Relaxed structures: P63/mmc Pm(0001) on P-3m1 SnS2(0001)

1 cell of Pm(0001) on 1 of SnS2(0001), with [2-1-10] along [11-20]; the film is strained by +0.1% and +0.1% in the plane and +0.0% along its normal. The learned potential PET-MAD placed the film on the substrate, for up to three pairs of terminations. DFT then relaxed up to 6 Å on each side of the interface, with the rest of the substrate held and the rest of the film rigid, and the same atoms of each slab alone.

The interface (Pm4S8Sn4), relaxed in r2SCAN+rVV10:
16
Lattice="3.6639 0 0 -1.832 3.1731 0 0 0 48" pbc="T T F"
S 1.834 1.06 7.255
Sn 0.002 0.003 8.719
S 0 2.118 10.182
S 1.832 1.058 13.179
Sn 0 0 14.643
S 0 2.115 16.107
S 1.832 1.058 19.107
Sn 0 0 20.571
S 0 2.115 22.035
S 1.694 1.14 25.027
Sn 3.523 0.084 26.491
S -0.161 2.207 29.415
Pm 1.671 1.149 30.992
Pm -0.255 2.253 34.313
Pm 1.559 1.198 37.198
Pm 3.387 0.143 40.05

The strained slab of P63/mmc Pm(0001) alone (Pm4), relaxed in r2SCAN+rVV10:
4
Lattice="3.6639 0 0 -1.832 3.1731 0 0 0 22.4" pbc="T T F"
Pm 1.181 1.395 6.894
Pm -0.713 2.49 9.705
Pm 1.136 1.431 12.745
Pm 2.964 0.376 15.597
